Relaxed structures: Fm-3m Al(110) on P63/mcm Hf5Al3N(10-10)

4 cells of Al(110) on 1 of Hf5Al3N(10-10), with [1-10] along [0001]; the film is strained by +0.9% and +0.1% in the plane and −0.2% along its normal. The learned potential PET-MAD placed the film on the substrate, for up to three pairs of terminations. DFT then relaxed up to 6 Å on each side of the interface, with the rest of the substrate held and the rest of the film rigid, and the same atoms of each slab alone.

The interface (Al48Hf20N4), relaxed in r2SCAN+rVV10:
72
Lattice="5.6287 0 0 0 8.0311 0 0 0 40.32" pbc="T T F"
Al 1.414 2.462 7.403
Al 4.224 5.57 7.404
Hf 0.001 0 7.983
Hf 2.816 0 7.982
Hf 4.223 3.095 8.788
Hf 1.41 4.934 8.79
Al 4.221 0.77 10.314
Hf 1.41 2.196 10.296
N 0.001 4.013 10.329
N 2.816 4.015 10.327
Hf 4.225 5.831 10.297
Al 1.408 7.258 10.313
Hf 4.224 3.109 11.902
Hf 1.409 4.923 11.9
Hf 0 0 12.632
Hf 2.814 0 12.632
Al 1.407 2.395 13.121
Al 4.221 5.636 13.121
Al 4.221 1.621 14.461
Al 1.407 6.41 14.461
Hf 0 4.016 14.95
Hf 2.814 4.016 14.95
Hf 1.407 0.909 15.702
Hf 4.221 7.123 15.705
Hf 4.224 1.815 17.25
N 2.828 0.006 17.262
Al 1.388 3.251 17.271
Al 4.209 4.778 17.271
Hf 1.411 6.216 17.254
N 0.014 8.026 17.264
Hf 1.437 0.906 18.845
Hf 4.247 7.132 18.853
Hf 2.789 3.959 19.606
Hf 5.603 4.067 19.615
Al 4.352 1.663 19.979
Al 1.531 6.37 19.992
Al 2.853 0.132 21.465
Al 1.252 2.324 21.484
Al 4.048 5.744 21.477
Al 0.043 7.929 21.477
Al 4.057 3.193 22.113
Al 1.197 4.824 22.151
Al 4.448 1.056 23.714
Al 2.571 6.497 23.712
Al 1.618 0.956 23.775
Al 5.347 6.534 23.807
Al 2.088 3.675 24.514
Al 4.913 3.735 24.588
Al 0.445 1.668 26.043
Al 3.264 1.665 26.044
Al 0.7 5.69 26.096
Al 3.513 5.683 26.059
Al 1.998 3.677 27.477
Al 4.813 3.677 27.477
Al 1.998 7.693 27.477
Al 4.813 7.693 27.477
Al 0.592 1.668 28.91
Al 3.406 1.668 28.91
Al 0.592 5.684 28.91
Al 3.406 5.684 28.91
Al 1.999 3.676 30.274
Al 4.813 3.676 30.274
Al 1.999 7.692 30.274
Al 4.813 7.692 30.274
Al 0.59 1.669 31.739
Al 3.404 1.669 31.739
Al 0.59 5.684 31.739
Al 3.404 5.684 31.739
Al 1.997 3.674 33.043
Al 4.812 3.674 33.043
Al 1.997 7.689 33.043
Al 4.812 7.689 33.043

The strained slab of Fm-3m Al(110) alone (Al36), relaxed in r2SCAN+rVV10:
36
Lattice="5.6287 0 0 0 8.0311 0 0 0 25.6" pbc="T T F"
Al 1.943 3.674 7.15
Al 4.757 3.674 7.15
Al 1.943 7.689 7.15
Al 4.757 7.689 7.15
Al 0.535 1.666 8.438
Al 3.35 1.666 8.438
Al 0.535 5.681 8.438
Al 3.35 5.681 8.438
Al 1.942 3.674 9.92
Al 4.757 3.674 9.92
Al 1.942 7.689 9.92
Al 4.757 7.689 9.92
Al 0.535 1.666 11.313
Al 3.349 1.666 11.313
Al 0.535 5.682 11.313
Al 3.349 5.682 11.313
Al 1.942 3.674 12.794
Al 4.756 3.674 12.794
Al 1.942 7.69 12.794
Al 4.756 7.69 12.794
Al 0.535 1.665 14.227
Al 3.349 1.665 14.227
Al 0.535 5.681 14.227
Al 3.349 5.681 14.227
Al 1.942 3.673 15.591
Al 4.756 3.673 15.591
Al 1.942 7.689 15.591
Al 4.756 7.689 15.591
Al 0.533 1.666 17.056
Al 3.348 1.666 17.056
Al 0.533 5.681 17.056
Al 3.348 5.681 17.056
Al 1.94 3.671 18.36
Al 4.755 3.671 18.36
Al 1.94 7.687 18.36
Al 4.755 7.687 18.36
